Relaxed surfaces of LiCr2Mo3O12 (P-1)

Miller indices refer to the conventional cell with roughly a = 6.8 Å, b = 7.0 Å, c = 11.8 Å, alpha = 77.6°, beta = 85.7°, gamma = 77.9°. A slab's termination, or an adsorbate's site, needn't be the most stable one. Unless it was free, the lattice is the bulk crystal's, which may come from another functional.

A (100) slab (8 Cr, 4 Li, 12 Mo and 48 O atoms, net moment 3.6 μB), relaxed in r2SCAN with the first 30 atoms held:
72
Lattice="6.8232 0 0 2.3671 11.0616 0 0 0 26.167" pbc="T T F"
Mo 4.937 2.541 11.176
O 5.123 4.258 11.507
Mo 1.563 5.392 11.471
Mo 5.23 9.771 11.502
O 6.978 6.463 11.711
Cr 1.4 1.822 11.823
O 3.347 2.003 11.764
Cr 5.012 6.212 11.81
O 3.86 10.902 11.776
Li 8.679 10.518 11.897
O 6.239 1.58 12.02
O 1.149 3.752 11.964
O 4.729 8.149 11.987
O 3.063 5.978 12.365
O 6.745 10.238 12.367
O 1.523 1.758 13.8
O 5.205 6.017 13.802
O 8.852 10.415 14.146
O 3.539 3.847 14.18
O 7.12 8.244 14.203
Li 6.412 1.478 14.27
Cr 6.868 10.174 14.344
O 4.408 1.094 14.391
Cr 3.256 5.784 14.357
O 4.921 9.993 14.403
O 1.29 5.533 14.456
Mo 3.038 2.225 14.665
Mo 6.706 6.604 14.696
O 3.146 7.738 14.66
Mo 3.331 9.455 14.991
O 6.822 1.56 7.381
O 3.722 5.72 7.372
O 2.858 0.927 7.631
O 1.89 3.647 7.576
O 5.417 8.048 7.576
Cr 5.327 9.999 7.741
O 7.317 10.246 7.672
Li 4.935 1.2 7.781
O 6.601 5.459 7.803
Cr 1.767 5.604 7.76
O 3.377 9.875 7.78
O 1.666 7.562 8.017
Mo 1.492 2.019 8.113
Mo 5.148 6.406 8.157
Mo 8.658 9.281 8.41
O 4.968 2.255 9.485
O 2.013 5.333 9.813
O 5.612 9.799 9.823
O 1.292 1.962 9.894
O 4.823 6.433 9.912
O 8.668 9.514 10.135
O 6.424 2.482 16.032
O 2.657 2.197 16.344
O 3.445 5.563 16.255
O 6.977 10.034 16.273
O 6.255 6.662 16.354
O 3.3 9.741 16.682
Mo 6.434 2.715 17.757
Mo 3.12 5.59 18.01
O 6.603 4.434 18.15
Mo 6.776 9.977 18.054
Cr 2.941 1.997 18.426
O 4.891 2.121 18.387
Cr 6.502 6.392 18.407
O 1.668 6.536 18.364
Li 3.333 10.795 18.386
O 3.043 0.007 18.536
O 0.952 1.75 18.495
O 2.851 3.948 18.591
O 6.379 8.349 18.591
O 4.546 6.276 18.795
O 8.27 10.436 18.786

A (100) slab with OH added as an adsorbate (8 Cr, 1 H, 4 Li, 12 Mo and 49 O atoms, net moment 3 μB), relaxed in r2SCAN with the first 36 atoms held:
74
Lattice="6.8232 0 0 2.3671 11.0616 0 0 0 26.167" pbc="T T F"
O 6.822 1.56 6.131
O 3.722 5.72 6.122
O 1.89 3.647 6.326
O 5.417 8.048 6.326
O 2.858 0.927 6.381
O 7.317 10.246 6.422
Li 4.935 1.2 6.531
Cr 1.767 5.604 6.51
O 3.377 9.875 6.53
Cr 5.327 9.999 6.491
O 6.601 5.459 6.553
O 1.666 7.562 6.767
Mo 1.492 2.019 6.863
Mo 5.148 6.406 6.907
Mo 8.658 9.281 7.16
O 4.968 2.255 8.235
O 1.292 1.962 8.644
O 2.013 5.333 8.563
O 5.612 9.799 8.573
O 4.823 6.433 8.662
O 8.668 9.514 8.885
Mo 4.937 2.541 9.926
Mo 1.563 5.392 10.221
O 5.123 4.258 10.257
Mo 5.23 9.771 10.252
O 3.347 2.003 10.514
O 6.978 6.463 10.461
O 3.86 10.902 10.526
Cr 1.4 1.822 10.573
Cr 5.012 6.212 10.56
Li 8.679 10.518 10.647
O 1.149 3.752 10.714
O 4.729 8.149 10.737
O 6.239 1.58 10.77
O 3.063 5.978 11.115
O 6.745 10.238 11.117
O 5.178 5.966 12.543
O 1.526 1.735 12.562
O 3.474 3.85 12.936
O 7.054 8.262 12.93
O 8.84 10.408 12.904
O 4.394 1.085 13.133
Li 6.407 1.532 13.103
Cr 3.25 5.783 13.112
O 4.919 10.001 13.129
Cr 6.873 10.18 13.103
O 1.317 5.593 13.163
Mo 3.03 2.218 13.433
Mo 6.684 6.616 13.401
O 3.147 7.725 13.384
Mo 3.337 9.447 13.727
O 6.402 2.661 14.681
O 3.44 5.59 14.994
O 7.006 10.022 15.002
O 2.712 2.17 15.126
O 6.234 6.671 15.056
O 3.295 9.72 15.416
Mo 6.372 2.783 16.423
Mo 3.075 5.62 16.739
Mo 6.737 10.008 16.775
O 6.538 4.476 16.912
O 4.822 2.143 16.964
O 2.975 0.039 17.121
O 0.884 1.78 17.094
Cr 6.449 6.43 17.139
O 1.62 6.568 17.07
Cr 2.876 2.016 17.229
Li 3.284 10.838 17.158
O 2.78 3.969 17.27
O 6.321 8.382 17.309
O 4.492 6.3 17.541
O 8.21 10.479 17.53
O 2.927 1.875 19.045
H 2.892 2.734 19.478

A (100) slab (8 Cr, 4 Li, 12 Mo and 48 O atoms, net moment 4 μB), relaxed in r2SCAN with the first 36 atoms held:
72
Lattice="6.8232 0 0 2.3671 11.0616 0 0 0 26.167" pbc="T T F"
O 6.822 1.56 6.131
O 3.722 5.72 6.122
O 1.89 3.647 6.326
O 5.417 8.048 6.326
O 2.858 0.927 6.381
O 7.317 10.246 6.422
Li 4.935 1.2 6.531
Cr 1.767 5.604 6.51
O 3.377 9.875 6.53
Cr 5.327 9.999 6.491
O 6.601 5.459 6.553
O 1.666 7.562 6.767
Mo 1.492 2.019 6.863
Mo 5.148 6.406 6.907
Mo 8.658 9.281 7.16
O 4.968 2.255 8.235
O 1.292 1.962 8.644
O 2.013 5.333 8.563
O 5.612 9.799 8.573
O 4.823 6.433 8.662
O 8.668 9.514 8.885
Mo 4.937 2.541 9.926
Mo 1.563 5.392 10.221
O 5.123 4.258 10.257
Mo 5.23 9.771 10.252
O 3.347 2.003 10.514
O 6.978 6.463 10.461
O 3.86 10.902 10.526
Cr 1.4 1.822 10.573
Cr 5.012 6.212 10.56
Li 8.679 10.518 10.647
O 1.149 3.752 10.714
O 4.729 8.149 10.737
O 6.239 1.58 10.77
O 3.063 5.978 11.115
O 6.745 10.238 11.117
O 1.508 1.732 12.545
O 5.185 5.972 12.547
O 3.498 3.856 12.886
O 8.841 10.394 12.933
O 7.06 8.261 12.951
O 4.4 1.073 13.139
Li 6.41 1.501 13.147
Cr 3.26 5.769 13.117
O 4.918 9.992 13.109
Cr 6.87 10.183 13.11
O 1.323 5.583 13.16
Mo 3.028 2.225 13.383
Mo 6.695 6.609 13.406
O 3.155 7.714 13.425
Mo 3.351 9.44 13.738
O 6.417 2.507 14.807
O 3.455 5.526 15.001
O 6.962 10.038 15.029
O 2.656 2.221 15.061
O 6.26 6.642 15.065
O 3.35 9.736 15.428
Mo 6.438 2.723 16.536
Mo 3.124 5.588 16.755
Mo 6.777 9.979 16.811
O 6.613 4.439 16.933
Cr 6.508 6.397 17.149
O 1.673 6.544 17.089
Li 3.345 10.795 17.138
Cr 2.948 2.001 17.195
O 4.899 2.126 17.168
O 3.05 0.009 17.3
O 0.958 1.749 17.252
O 6.38 8.349 17.336
O 2.851 3.954 17.352
O 4.551 6.284 17.529
O 8.281 10.432 17.528

A (100) slab with OH added as an adsorbate (8 Cr, 1 H, 4 Li, 12 Mo and 49 O atoms, net moment 3 μB), relaxed in HSE06+D4 with the first 36 atoms held:
74
Lattice="6.8232 0 0 2.3671 11.0616 0 0 0 26.167" pbc="T T F"
O 6.822 1.56 6.131
O 3.722 5.72 6.122
O 1.89 3.647 6.326
O 5.417 8.048 6.326
O 2.858 0.927 6.381
O 7.317 10.246 6.422
Li 4.935 1.2 6.531
Cr 1.767 5.604 6.51
O 3.377 9.875 6.53
Cr 5.327 9.999 6.491
O 6.601 5.459 6.553
O 1.666 7.562 6.767
Mo 1.492 2.019 6.863
Mo 5.148 6.406 6.907
Mo 8.658 9.281 7.16
O 4.968 2.255 8.235
O 1.292 1.962 8.644
O 2.013 5.333 8.563
O 5.612 9.799 8.573
O 4.823 6.433 8.662
O 8.668 9.514 8.885
Mo 4.937 2.541 9.926
Mo 1.563 5.392 10.221
O 5.123 4.258 10.257
Mo 5.23 9.771 10.252
O 3.347 2.003 10.514
O 6.978 6.463 10.461
O 3.86 10.902 10.526
Cr 1.4 1.822 10.573
Cr 5.012 6.212 10.56
Li 8.679 10.518 10.647
O 1.149 3.752 10.714
O 4.729 8.149 10.737
O 6.239 1.58 10.77
O 3.063 5.978 11.115
O 6.745 10.238 11.117
O 1.543 1.744 12.573
O 5.196 5.978 12.553
O 7.033 8.244 12.946
O 3.479 3.834 12.962
O 8.854 10.371 12.97
Cr 3.27 5.773 13.126
O 4.915 9.989 13.142
Cr 6.87 10.179 13.109
O 4.391 1.087 13.156
Li 6.452 1.548 13.194
O 1.32 5.615 13.179
Mo 3.035 2.212 13.441
Mo 6.695 6.609 13.421
O 3.173 7.711 13.385
Mo 3.362 9.412 13.752
O 6.395 2.727 14.729
O 3.437 5.607 15.01
O 6.281 6.643 15.046
O 6.98 10.006 15.008
O 2.705 2.166 15.111
O 3.341 9.65 15.429
Mo 6.36 2.805 16.462
Mo 3.071 5.622 16.745
Mo 6.743 10.005 16.771
O 4.819 2.158 16.971
O 6.521 4.459 17
O 3 0.038 17.124
O 0.868 1.791 17.093
O 1.639 6.555 17.095
Cr 2.872 2.023 17.245
O 2.781 3.982 17.257
Cr 6.448 6.427 17.303
O 6.326 8.413 17.338
Li 3.334 10.79 17.251
O 8.221 10.47 17.492
O 4.45 6.292 17.576
O 2.911 1.877 19.054
H 2.847 2.724 19.499
